Relaxed structures: amorphous As46Sb12Te42

A learned potential made each cell by melting and quenching, and set its density. DFT then relaxed only the atoms.

A cell of the glass (As36Sb10Te33), relaxed in r2SCAN-D3:
79
Lattice="13.5362 0 0 0 13.5362 0 0 0 13.5362" pbc="T T T"
Te 1.481 11.672 0.061
As 4.275 9.608 0.163
As 10.966 10.258 0.166
Sb 12.33 12.667 0.359
Te 0.486 8.135 0.617
As 0.413 2.249 0.831
Sb 9.101 6.495 0.906
Te 9.706 1 1.067
As 1.109 4.657 1.17
As 4.966 12.283 1.26
As 11.023 3.298 1.387
As 6.357 8.967 1.382
As 6.487 6.527 1.621
Te 2.801 1.519 1.679
Te 6.362 0.869 2.168
Te 10.859 9.008 2.434
As 1.119 10.743 2.501
Sb 7.171 11.683 2.703
As 3.979 3.655 2.799
As 12.718 2.429 2.99
Te 9.501 4.641 3.057
Te 12.919 12.654 3.151
As 0.052 4.761 3.391
Sb 3.546 11.489 3.477
Te 2.985 7.144 3.995
As 2.663 0.436 4.1
Te 6.905 6.427 4.242
Te 10.135 10.968 4.263
Sb 4.983 1.759 4.577
Sb 2.341 4.504 4.763
As 6.296 8.957 4.929
Te 9.388 1.193 5.061
Te 13.1 7.883 5.218
Te 6.164 12.326 5.441
As 8.612 9.39 5.796
As 2.244 10.659 6.008
As 1.975 8.12 6.281
Te 12.783 1.751 6.484
As 9.999 12.887 6.807
As 7.988 11.407 7.121
Te 6.972 4.089 7.233
As 11.561 8.693 7.219
As 10.498 2.752 7.325
Te 0.159 11.615 7.274
Te 5.398 8.479 7.384
Sb 4.281 11.106 7.729
Te 3.191 0.981 7.835
As 7.054 1.557 7.984
Te 1.398 5.354 8.19
As 0.112 9.216 8.373
As 11.214 6.596 8.479
As 9.397 0.961 8.641
Te 8.513 6.492 8.589
Sb 0.644 2.444 8.824
Sb 4.657 3.935 9.215
Te 8.822 9.174 9.731
Te 11.632 3.684 9.893
Te 2.759 10.69 10.176
As 6.573 2.337 10.264
Te 13.022 13.403 10.296
Sb 3.015 0.024 10.52
As 10.86 7.707 10.66
As 1.271 5.503 10.787
Te 12.871 9.375 10.834
As 3.056 7.23 10.936
As 5.25 6.039 11.004
Te 9.521 12.181 11.124
Te 5.827 13.474 11.053
Te 5.675 9.83 11.444
Te 2.619 3.286 11.538
As 11.897 1.779 11.677
As 9.448 1.191 11.846
Te 8.643 4.752 12.252
As 7.771 8.992 12.82
As 4.492 4.765 12.966
As 2.996 7.407 13.442
Te 6.653 3.325 13.475
Te 12.601 5.783 13.523
As 8.74 11.212 13.46

A cell of the glass (As37Sb9Te34), relaxed in r2SCAN-D3:
80
Lattice="13.5924 0 0 0 13.5924 0 0 0 13.5924" pbc="T T T"
As 10.957 1.033 0.148
Sb 3.539 7.734 0.25
As 12.369 12.719 0.829
As 10.337 9.247 0.984
Te 8.618 3.669 1.197
Te 2.955 4.227 1.151
Te 12.608 4.382 1.155
Te 5.86 9.22 1.256
As 9.36 6.948 1.429
As 4.878 2.449 1.631
As 12.598 8.494 1.681
As 7.973 11.512 1.686
As 9.297 1.238 2.007
As 6.222 13.178 1.998
Sb 2.717 11.81 2.066
As 11.541 6.38 2.503
Sb 1.423 0.787 2.586
As 6.741 3.372 2.997
Te 1.748 7.775 3.639
As 3.57 1.942 3.656
Te 5.903 5.716 3.706
Sb 8.159 7.815 3.68
As 4.83 11.987 3.665
Sb 0.878 10.694 4.044
Te 10.556 9.65 4.142
Te 10.568 2.024 4.201
Te 8.766 11.827 4.21
Te 4.334 8.58 4.382
Te 0.069 3.867 4.541
Sb 2.843 4.51 4.549
As 11.496 13.207 4.584
Te 0.762 13.553 5.184
As 4.415 0.248 5.253
Te 6.997 0.981 5.28
Te 9.073 5.941 5.666
Sb 11.764 6.955 5.925
As 2.762 10.032 5.945
Te 6.414 9.869 6.878
Te 13.075 3.037 7.106
As 1.594 8.232 7.146
As 5.648 4.04 7.233
Te 11.369 13.142 7.248
Te 3 3.864 7.304
As 8.565 11.376 7.275
As 13.388 9.976 7.381
As 9.489 1.333 7.724
As 7.412 13.539 7.679
Te 5.262 6.532 7.818
Sb 7.89 7.471 8.03
As 3.7 11.201 8.048
Te 11.216 8.712 8.109
Te 12.508 5.563 8.23
Te 1.606 12.633 9.003
As 2.767 9.186 9.22
Te 6.17 3.021 9.644
Te 4.102 1.06 9.712
As 0.601 10.333 9.735
Te 8.802 5.195 9.812
Te 8.79 10.869 9.918
Te 10.069 1.291 10.3
As 6.006 12.876 10.345
Sb 11.202 12.258 10.638
Te 1.847 4.62 10.71
As 13.146 3.246 10.755
As 6.486 8.248 10.911
As 4.501 6.858 11.536
As 8.063 6.579 11.936
Te 11.182 8.777 11.971
As 4.817 11.329 11.953
Te 11.407 4.668 12.131
Te 7.065 0.666 12.338
As 2.799 2.876 12.38
Te 0.573 13.218 12.499
As 6.852 10.075 12.551
As 0.44 2.213 12.85
Te 1.62 9.615 12.859
Te 6.027 5.241 12.968
As 13.362 7.733 13.016
As 10.253 12.331 13.168
As 4.89 13.272 13.52

A cell of the glass (As38Sb10Te34), relaxed in r2SCAN-D3:
82
Lattice="13.6964 0 0 0 13.6964 0 0 0 13.6964" pbc="T T T"
Te 7.775 5.505 0.003
Sb 10.542 6.183 0.128
Te 11.006 13.386 0.256
As 7.71 2.025 0.392
Te 7.5 13.08 0.43
As 5.379 2.864 0.887
As 3.914 0.865 0.988
Te 4.167 6.533 1.027
Te 0.843 4.211 1.37
As 9.864 9.263 1.557
As 4.287 10.968 1.594
As 6.321 9.608 1.896
Sb 12.323 10.61 1.996
Te 13.48 8 2.18
As 5.429 13.116 2.237
As 10.331 0.213 2.775
Te 8.795 2.382 2.771
As 8.347 10.774 2.86
Sb 12.24 3.918 2.982
Sb 2.362 5.773 3.1
Te 7.725 5.793 3.225
Sb 5.475 7.508 3.332
As 3.004 10.053 3.541
Te 1.33 12.034 3.47
Te 12.559 1.215 3.687
Te 4.227 3.719 4.046
As 2.367 1.9 4.129
As 11.272 10.073 4.628
As 3.857 13.639 4.79
As 8.846 9.598 5.048
Sb 12.537 7.675 5.111
As 5.974 1.301 5.319
Te 4.967 10.672 5.255
Te 13.688 4.607 5.371
Te 8.191 13.595 5.369
Sb 9.337 6.549 5.567
Te 9.731 3.683 5.958
Te 12.014 12.027 6.117
Te 1.487 8.168 6.167
As 1.614 2.006 6.533
Te 6.099 4.871 6.622
As 1.597 10.709 6.887
Te 7.993 11.294 6.937
As 2.735 4.159 7.091
As 3.064 0.09 7.206
As 11.898 4.143 7.332
As 5.173 1.249 7.66
As 3.982 10.519 7.721
As 4.368 8.043 7.813
As 7.966 6.166 7.929
Te 11.386 7.788 7.897
Te 12.233 1.605 7.998
As 9.583 1.165 8.507
As 4.728 3.604 8.454
Sb 11.494 10.583 8.526
Te 6.805 8.373 8.748
Te 1.059 4.716 9.101
Te 0.521 10.794 9.313
Te 6.701 13.652 9.278
As 1.045 7.378 9.404
As 3.471 7.446 10.054
Te 9.942 13.121 10.481
As 9.423 2.032 10.832
Te 8.261 5.16 10.852
As 11.687 3.075 10.993
As 3.182 9.717 10.996
Te 1.702 2.104 11.085
As 10.582 6.4 11.147
Te 9.933 8.978 11.083
As 13.001 1.007 11.182
As 2.399 13.291 11.189
Te 5.527 10.612 11.771
Te 4.993 3.16 11.964
Te 0.442 6.875 12.018
Sb 4.829 0.284 12.152
Te 13.445 10.813 12.766
As 8.906 10.17 13.175
As 6.814 8.836 13.271
Sb 1.844 8.937 13.299
As 1.408 12.755 13.472
Te 11.194 3.434 13.598
As 13.373 0.881 13.662

A cell of the glass (As38Sb10Te35), relaxed in r2SCAN-D3:
83
Lattice="13.7619 0 0 0 13.7619 0 0 0 13.7619" pbc="T T T"
Te 0.569 5.589 0.266
Te 9.856 6.23 0.282
As 12.312 13.026 0.83
As 2.456 9.028 0.935
As 4.229 13.727 0.995
As 0.982 12.628 1.321
As 11.47 10.783 1.455
As 9.026 11.353 1.477
As 4.369 10.387 1.716
As 6.819 5.271 2.102
As 9.005 4.138 2.317
Te 4.967 3.37 2.434
As 5.695 8.383 2.385
Sb 7.32 1.798 2.809
Te 8.31 8.952 2.76
Te 6.042 13.031 2.757
As 0.404 2.695 2.911
As 2.081 6.518 3.007
As 13.712 7.821 2.954
Te 9.371 13.136 3.416
Te 2.234 1.203 4.026
As 12.571 5.98 4.191
Te 3.369 10.686 4.157
As 0.916 4.676 4.332
Te 11.089 9.704 4.447
Sb 12.038 13.188 4.549
Te 12.066 2.318 4.555
As 0.004 9.676 4.584
Sb 9.389 5.073 4.695
Te 6.709 5.974 4.697
As 5.04 8.688 4.748
As 3.018 7.313 5.168
Te 7.291 11.214 5.662
Te 7.49 1.94 5.85
As 3.727 5.05 5.902
Te 10.164 8.018 6.464
As 12.371 6.562 6.625
Sb 1.246 1.61 6.74
Te 0.223 8.621 6.943
As 4.546 13.359 6.922
Te 10.659 12.943 7.027
Te 0.922 12.483 7.106
As 7.005 13.424 7.176
Te 1.505 4.909 7.448
Sb 10.294 2.261 7.529
As 6.581 9.586 7.622
Te 3.938 9.699 7.745
Te 5.108 6.21 7.843
Te 3.786 1.892 7.992
Te 9.184 5.091 8.076
Sb 6.851 3.619 8.725
As 12.674 12.741 8.781
As 4.295 12.032 9.008
Te 12.81 2.209 9.085
Sb 2.709 6.506 9.479
Te 12.318 10.146 9.522
Te 8.523 1.467 9.652
Te 6.746 11.266 9.665
Te 12.712 6.17 10.253
Te 9.122 8.095 10.543
As 6.543 7.288 10.578
Sb 11.103 0.856 11.232
As 2.321 13.7 11.214
As 4.805 0.291 11.268
Te 3.221 4.364 11.251
Sb 10.005 5.24 11.27
Te 6.898 4.808 11.485
As 11.057 11.188 11.624
Sb 13.73 3.993 11.702
As 2.892 11.374 11.878
As 12.846 12.756 12.199
As 3.247 7.911 12.592
Te 8.853 13.134 12.669
Te 5.829 8.339 12.874
As 4.984 12.173 12.948
Te 11.281 3.016 13.079
As 9.215 8.644 13.219
As 11.614 9.372 13.161
As 4.959 1.852 13.278
Te 7.578 1.846 13.387
As 1.109 10.765 13.45
Te 1.47 0.983 13.508
As 3.165 5.627 13.598

A cell of the glass (As37Sb9Te34), relaxed in r2SCAN-D3:
80
Lattice="13.5924 0 0 0 13.5924 0 0 0 13.5924" pbc="T T T"
Te 9.11 2.408 0.125
Sb 4.29 7.881 0.256
As 1.929 4.858 0.453
Te 4.923 11.304 0.679
Te 12.332 7.1 1.016
Te 5.571 1.607 1.088
Te 2.151 12.722 1.164
Te 12.992 0.535 1.348
As 5.774 4.313 1.558
As 12.17 4.536 1.744
Sb 9.437 7.17 2.103
Te 2.715 8.587 2.611
Te 9.848 10.248 2.581
Sb 12.997 9.701 2.689
As 2.838 2.337 2.796
Te 6.537 7.548 2.885
Te 9.588 13.015 3.029
Te 10.029 4.705 3.307
As 6.18 0.297 3.418
Sb 6.985 10.234 3.411
Te 4.313 4.294 3.744
Te 13.036 12.245 4.094
Te 0.609 2.625 4.167
Sb 1.743 6.423 4.17
Te 3.702 0.348 4.274
Te 12.7 7.733 4.825
Te 7.576 1.883 5.011
Te 1.354 11.018 5.739
Te 9.168 8.135 5.82
Sb 9.226 13.335 5.827
As 6.946 9.492 6.084
Te 11.696 1.193 6.164
Te 8.336 5.559 6.373
Te 5.481 6.239 6.472
Te 2.73 7.544 6.534
As 12.179 4.772 6.689
Te 0.852 3.329 6.926
As 11.235 10.599 6.963
Sb 13.288 8.795 7.429
As 10.477 3.099 7.463
As 7.744 11.172 7.643
As 1.617 12.879 7.588
Te 4.269 2.159 7.832
As 3.861 11.84 7.826
As 6.575 3.392 8.396
As 9.534 9.701 8.492
Te 12.07 6.41 8.708
As 11.736 12.324 8.712
As 5.365 5.498 9.006
As 5.078 0.023 9.08
As 0.402 11.65 9.404
Te 8.954 0.665 9.453
Te 7.398 7.005 9.712
As 10.838 2.474 9.869
Te 2.801 8.279 9.879
As 3.651 10.777 10.033
Te 2.261 5.133 10.069
Te 0.37 3.163 10.259
As 9.382 4.485 10.322
As 6.088 10.725 10.335
As 6.889 1.953 10.43
As 10.422 11.134 10.469
As 0.65 13.352 11.201
Te 12.088 9.283 11.332
As 3.869 13.445 11.314
As 6.118 8.501 11.45
Te 4.156 2.401 11.914
As 7.701 3.692 11.93
As 10.651 5.776 12.058
As 0.936 6.111 12.17
As 6.018 12.475 12.232
As 2.021 8.309 12.446
Sb 11.827 13.216 12.479
Te 8.412 8.972 12.622
As 1.458 11.472 12.604
Sb 1.469 2.432 12.924
As 11.364 3.659 13.126
As 8.537 6.432 13.281
As 12.766 10.837 13.336
As 4.287 5.173 13.375

A cell of the glass (As36Sb10Te33), relaxed in r2SCAN-D3:
79
Lattice="13.5362 0 0 0 13.5362 0 0 0 13.5362" pbc="T T T"
Te 9.665 4.578 0.044
Te 11.541 0.428 0.228
As 6.463 11.501 0.171
As 2.793 3.432 0.27
As 10.836 10.14 0.33
As 0.681 2.13 0.73
Te 3.845 9.295 0.675
Te 12.61 7.196 0.83
Te 6.215 5.846 1.105
As 8.69 6.663 1.359
As 12.62 3.586 1.932
Sb 5.106 2.46 2.012
As 9.161 10.941 1.988
Sb 9.351 0.123 2.15
As 0.568 5.554 2.211
As 1.552 0.593 2.477
As 5.082 10.287 2.8
As 4.801 13.364 2.843
Te 13.006 10.719 3.244
Te 7.521 3.261 3.253
Sb 12.597 13.486 3.341
Sb 2.983 7.358 3.628
Te 7.033 8.675 3.67
As 10.549 9.984 3.848
Te 3.433 3.788 3.875
Te 7.091 12.876 4.094
As 3.17 9.909 4.333
As 12.806 3.448 4.436
As 13.002 5.939 4.424
As 10.283 3.535 4.452
As 1.898 1.814 4.634
Sb 5.582 6.472 4.659
Te 3.616 13.446 5.17
As 6.967 1.843 5.357
Te 9.778 5.834 5.542
As 9.997 11.728 5.523
Te 1.622 6.424 5.913
Te 13.385 13.314 6.21
As 4.543 10.066 6.406
Te 9.5 1.935 6.481
Te 12.999 9.349 6.523
As 7.998 10.685 6.629
Te 5.857 4.035 7.208
Te 4.873 7.555 7.158
As 11.716 11.486 7.265
As 12.638 2.255 7.499
As 5.82 13.388 7.575
Te 8.607 8.4 7.754
Te 2.604 10.707 8.018
Sb 8.849 4.375 8.084
Te 1.62 2.841 8.183
As 12.331 7.829 8.578
Te 7.878 12.185 8.788
As 3.643 13.004 8.776
Te 11.678 4.648 9.011
Te 5.551 2.029 9.091
As 11.856 0.714 9.31
As 10.412 9.059 9.529
As 0.609 0.005 9.841
Te 8.719 2.289 10.336
Te 7.576 6.416 10.497
As 1.064 2.34 10.703
Te 3.653 5.75 10.716
Te 3.937 8.538 10.673
Te 0.081 8.348 10.842
Te 5.083 12.288 10.964
Sb 11.436 2.73 11.083
As 10.053 7.164 11.184
Te 13.506 11.644 11.504
As 3.362 2.319 11.696
Sb 10.665 12.023 11.928
As 7.404 10.096 12.017
Sb 13.51 5.764 12.079
Sb 7.223 4.157 12.26
As 5.736 8.321 12.575
Te 3.323 13.457 12.756
As 2.494 5.79 13.105
As 9.104 8.544 13.053
Te 7.654 0.237 13.414
